Relaxed structures: Fm-3m HgF2(111) on F-43m GaAs(111)A

4 cells of HgF2(111) on 4 of GaAs(111)A, with [1-10] along [10-1]; the film is strained by +2.0% and +2.0% in the plane and −2.9% along its normal. The learned potential PET-MAD placed the film on the substrate, for up to three pairs of terminations. DFT then relaxed up to 6 Å on each side of the interface, with the rest of the substrate held and the rest of the film rigid, and the same atoms of each slab alone.

The interface (28 As, 56 F, 28 Ga and 28 Hg atoms), relaxed in r2SCAN+rVV10:
140
Lattice="7.9899 0 0 3.9949 6.9194 0 0 0 57.6" pbc="T T F"
As 4.051 2.331 6.935
As 7.944 2.33 6.937
As 5.997 5.704 6.932
Ga 0.418 0.232 8.034
Ga 3.59 0.231 8.031
Ga 2.004 2.982 8.031
Ga 5.997 3.459 8.012
As 9.989 3.481 10.441
As 8.008 6.909 10.444
As 11.969 6.908 10.444
As 5.994 3.458 10.466
Ga 1.998 1.155 11.268
Ga 5.993 1.17 11.264
Ga 4.011 4.605 11.265
Ga 7.975 4.605 11.264
As 1.998 1.153 13.722
As 5.992 1.153 13.722
As 3.995 4.613 13.722
As 7.99 4.613 13.722
Ga 3.995 2.307 14.537
Ga 7.99 2.307 14.537
Ga 5.992 5.766 14.537
Ga 9.987 5.766 14.537
As 3.995 2.307 16.984
As 7.99 2.307 16.984
As 5.992 5.766 16.984
As 9.987 5.766 16.984
Ga 0 0 17.799
Ga 3.995 0 17.799
Ga 1.998 3.46 17.799
Ga 5.992 3.46 17.799
As 0 0 20.246
As 3.995 0 20.246
As 1.998 3.46 20.246
As 5.992 3.46 20.246
Ga 1.998 1.153 21.061
Ga 5.992 1.153 21.061
Ga 3.995 4.613 21.061
Ga 7.99 4.613 21.061
As 1.998 1.153 23.508
As 5.992 1.153 23.508
As 3.995 4.613 23.508
As 7.99 4.613 23.508
Ga 7.993 2.301 24.319
Ga 5.995 5.772 24.322
Ga 9.981 5.763 24.268
Ga 3.984 2.301 24.399
As 9.886 5.713 26.68
As 7.948 2.231 26.76
As 5.936 5.77 26.765
As 3.942 2.289 26.911
Ga 5.995 3.461 27.495
Ga 11.844 6.828 27.501
Ga 9.881 3.453 27.574
Ga 7.947 6.86 27.611
F 6.257 3.611 29.279
F 9.685 3.77 29.349
F 8.282 6.628 29.381
F 1.675 0.584 29.722
As 4.085 6.677 29.926
Hg 4.121 4.319 31.088
Hg 6.964 1.563 31.177
Hg 8.182 4.841 31.268
Hg 3.313 1.827 31.544
F 10.06 5.871 31.81
F 6.361 3.569 31.851
F 6.8 6.569 31.918
F 8.942 2.745 31.963
F 6.318 1.416 33.416
F 4.369 4.927 33.437
F 8.258 4.884 33.69
F 2.388 1.462 33.859
Hg 10.316 6.045 34.229
Hg 4.386 2.62 34.292
Hg 8.352 2.608 34.28
Hg 6.307 6.06 34.258
F 0.281 0.289 35.007
F 4.428 0.307 35.048
F 6.294 3.701 35.036
F 2.404 3.82 35.038
F 4.349 2.6 36.592
F 8.344 2.6 36.592
F 6.347 6.06 36.592
F 10.342 6.06 36.592
Hg 0.354 0.293 37.368
Hg 4.349 0.293 37.368
Hg 2.352 3.753 37.368
Hg 6.347 3.753 37.368
F 2.352 1.447 38.145
F 6.347 1.447 38.145
F 4.349 4.906 38.145
F 8.344 4.906 38.145
F 0.354 0.293 39.698
F 4.349 0.293 39.698
F 2.352 3.753 39.698
F 6.347 3.753 39.698
Hg 2.352 1.447 40.474
Hg 6.347 1.447 40.474
Hg 4.349 4.906 40.474
Hg 8.344 4.906 40.474
F 4.349 2.6 41.251
F 8.344 2.6 41.251
F 6.347 6.06 41.251
F 10.342 6.06 41.251
F 2.352 1.447 42.804
F 6.347 1.447 42.804
F 4.349 4.906 42.804
F 8.344 4.906 42.804
Hg 4.349 2.6 43.58
Hg 8.344 2.6 43.58
Hg 6.347 6.06 43.58
Hg 10.342 6.06 43.58
F 0.354 0.293 44.357
F 4.349 0.293 44.357
F 2.352 3.753 44.357
F 6.347 3.753 44.357
F 4.349 2.6 45.91
F 8.344 2.6 45.91
F 6.347 6.06 45.91
F 10.342 6.06 45.91
Hg 0.355 0.294 46.689
Hg 4.35 0.294 46.689
Hg 2.353 3.754 46.689
Hg 6.348 3.754 46.689
F 2.353 1.445 47.425
F 6.348 1.445 47.425
F 4.351 4.904 47.425
F 8.346 4.904 47.425
F 0.355 0.292 49.042
F 4.35 0.292 49.042
F 2.352 3.752 49.042
F 6.347 3.752 49.042
Hg 2.35 1.442 49.812
Hg 6.345 1.442 49.812
Hg 4.348 4.901 49.812
Hg 8.343 4.901 49.812
F 4.348 2.594 50.518
F 8.343 2.594 50.518
F 6.345 6.054 50.518
F 10.34 6.054 50.518

The strained slab of Fm-3m HgF2(111) alone (56 F and 28 Hg atoms), relaxed in r2SCAN+rVV10:
84
Lattice="7.9899 0 0 3.9949 6.9194 0 0 0 33.6" pbc="T T F"
F 0.754 0.478 6.719
F 4.747 0.477 6.722
F 5.964 3.94 6.716
F 9.958 3.939 6.716
Hg 2.323 1.557 7.523
Hg 6.318 1.556 7.526
Hg 4.396 5.016 7.521
Hg 8.388 5.016 7.529
F 3.984 2.613 8.3
F 7.982 2.613 8.297
F 6.729 6.076 8.299
F 10.728 6.072 8.299
F 4.528 4.851 9.947
F 2.193 1.389 9.956
F 6.182 1.39 9.958
F 8.526 4.853 9.963
Hg 4.321 2.546 10.693
Hg 8.316 2.542 10.693
Hg 6.39 6.002 10.695
Hg 10.389 6.005 10.692
F 0.279 0.233 11.466
F 4.278 0.231 11.461
F 2.437 3.694 11.463
F 6.437 3.689 11.464
F 4.358 2.529 13.022
F 8.353 2.529 13.022
F 6.356 5.988 13.022
F 10.351 5.988 13.022
Hg 0.363 0.222 13.798
Hg 4.358 0.222 13.798
Hg 2.361 3.682 13.798
Hg 6.356 3.682 13.798
F 2.361 1.375 14.575
F 6.356 1.375 14.575
F 4.358 4.835 14.575
F 8.353 4.835 14.575
F 0.363 0.222 16.128
F 4.358 0.222 16.128
F 2.361 3.682 16.128
F 6.356 3.682 16.128
Hg 2.361 1.375 16.904
Hg 6.356 1.375 16.904
Hg 4.358 4.835 16.904
Hg 8.353 4.835 16.904
F 4.358 2.529 17.681
F 8.353 2.529 17.681
F 6.356 5.988 17.681
F 10.351 5.988 17.681
F 2.361 1.375 19.234
F 6.356 1.375 19.234
F 4.358 4.835 19.234
F 8.353 4.835 19.234
Hg 4.358 2.529 20.01
Hg 8.353 2.529 20.01
Hg 6.356 5.988 20.01
Hg 10.351 5.988 20.01
F 0.363 0.222 20.787
F 4.358 0.222 20.787
F 2.361 3.682 20.787
F 6.356 3.682 20.787
F 4.358 2.529 22.34
F 8.353 2.529 22.34
F 6.356 5.988 22.34
F 10.351 5.988 22.34
Hg 0.364 0.223 23.119
Hg 4.359 0.223 23.119
Hg 2.362 3.683 23.119
Hg 6.357 3.683 23.119
F 2.362 1.373 23.855
F 6.357 1.373 23.855
F 4.36 4.833 23.855
F 8.355 4.833 23.855
F 0.364 0.221 25.471
F 4.359 0.221 25.471
F 2.361 3.68 25.471
F 6.356 3.68 25.471
Hg 2.36 1.37 26.242
Hg 6.354 1.37 26.242
Hg 4.357 4.83 26.242
Hg 8.352 4.83 26.242
F 4.357 2.523 26.948
F 8.352 2.523 26.948
F 6.354 5.983 26.948
F 10.349 5.983 26.948

The interface (28 As, 56 F, 28 Ga and 28 Hg atoms), relaxed in r2SCAN+rVV10:
140
Lattice="7.9899 0 0 3.9949 6.9194 0 0 0 57.6" pbc="T T F"
Ga 7.988 0.003 7.087
As 3.997 2.302 7.952
As 7.989 2.205 8.377
As 5.909 5.815 8.366
As 10.079 5.814 8.373
Ga 3.997 0.145 9.035
Ga 2.13 3.381 9.029
Ga 5.86 3.387 9.034
Ga 4.004 6.919 9.595
As 5.996 3.461 11.563
As 9.984 3.462 11.559
As 7.991 6.913 11.562
As 3.994 6.918 11.898
Ga 1.998 1.153 12.451
Ga 5.992 1.153 12.451
Ga 3.995 4.613 12.451
Ga 7.99 4.613 12.451
As 1.998 1.153 14.897
As 5.992 1.153 14.897
As 3.995 4.613 14.897
As 7.99 4.613 14.897
Ga 3.995 2.307 15.713
Ga 7.99 2.307 15.713
Ga 5.992 5.766 15.713
Ga 9.987 5.766 15.713
As 3.995 2.307 18.159
As 7.99 2.307 18.159
As 5.992 5.766 18.159
As 9.987 5.766 18.159
Ga 0 0 18.975
Ga 3.995 0 18.975
Ga 1.998 3.46 18.975
Ga 5.992 3.46 18.975
As 0 0 21.421
As 3.995 0 21.421
As 1.998 3.46 21.421
As 5.992 3.46 21.421
Ga 1.998 1.153 22.237
Ga 5.992 1.153 22.237
Ga 3.995 4.613 22.237
Ga 7.99 4.613 22.237
As 6.013 1.144 24.663
As 1.977 1.162 24.67
As 3.977 4.621 24.678
As 7.974 4.636 24.729
Ga 4.005 2.294 25.415
Ga 7.978 2.313 25.547
Ga 5.943 5.791 25.543
Ga 9.989 5.779 25.568
As 4.013 2.244 27.828
As 8.057 1.973 27.977
As 10.368 5.875 28.011
As 5.927 5.779 28.084
Ga 6.106 3.37 28.329
Ga 9.902 3.504 28.289
Ga 8.126 6.745 28.322
F 4.081 0.12 30.235
F 5.91 3.316 30.239
F 2.073 3.404 30.204
F 7.834 0.146 30.61
Hg 5.848 5.857 30.886
Hg 7.97 2.313 31.142
Hg 9.999 5.804 31.105
Hg 3.963 2.323 31.276
F 8.007 4.589 31.534
F 2.029 1.222 31.839
F 3.945 4.565 31.805
F 5.856 1.24 31.981
F 6.009 5.757 33.175
F 7.956 2.381 33.436
F 9.907 5.763 33.392
F 3.915 2.365 33.588
Hg 1.939 1.172 34.216
Hg 3.947 4.664 34.205
Hg 7.922 4.662 34.169
Hg 5.938 1.187 34.259
F 3.908 0 34.929
F 7.963 0.011 34.893
F 9.894 3.519 34.948
F 5.948 3.55 34.931
F 1.939 1.195 36.517
F 5.934 1.195 36.517
F 3.936 4.654 36.517
F 7.931 4.654 36.517
Hg 3.936 0.041 37.293
Hg 7.931 0.041 37.293
Hg 5.934 3.501 37.293
Hg 9.929 3.501 37.293
F 3.936 2.348 38.07
F 7.931 2.348 38.07
F 5.934 5.808 38.07
F 9.929 5.808 38.07
F 3.936 0.041 39.623
F 7.931 0.041 39.623
F 5.934 3.501 39.623
F 9.929 3.501 39.623
Hg 3.936 2.348 40.399
Hg 7.931 2.348 40.399
Hg 5.934 5.808 40.399
Hg 9.929 5.808 40.399
F 1.939 1.195 41.176
F 5.934 1.195 41.176
F 3.936 4.654 41.176
F 7.931 4.654 41.176
F 3.936 2.348 42.729
F 7.931 2.348 42.729
F 5.934 5.808 42.729
F 9.929 5.808 42.729
Hg 1.939 1.195 43.505
Hg 5.934 1.195 43.505
Hg 3.936 4.654 43.505
Hg 7.931 4.654 43.505
F 3.936 0.041 44.282
F 7.931 0.041 44.282
F 5.934 3.501 44.282
F 9.929 3.501 44.282
F 1.939 1.195 45.835
F 5.934 1.195 45.835
F 3.936 4.654 45.835
F 7.931 4.654 45.835
Hg 3.937 0.041 46.614
Hg 7.932 0.041 46.614
Hg 5.935 3.5 46.614
Hg 9.929 3.5 46.614
F 3.938 2.35 47.35
F 7.933 2.35 47.35
F 5.935 5.81 47.35
F 9.93 5.81 47.35
F 3.937 0.043 48.967
F 7.931 0.043 48.967
F 5.934 3.502 48.967
F 9.929 3.502 48.967
Hg 3.935 2.353 49.737
Hg 7.93 2.353 49.737
Hg 5.932 5.813 49.737
Hg 9.927 5.813 49.737
F 1.937 1.2 50.443
F 5.932 1.2 50.443
F 3.935 4.66 50.443
F 7.929 4.66 50.443
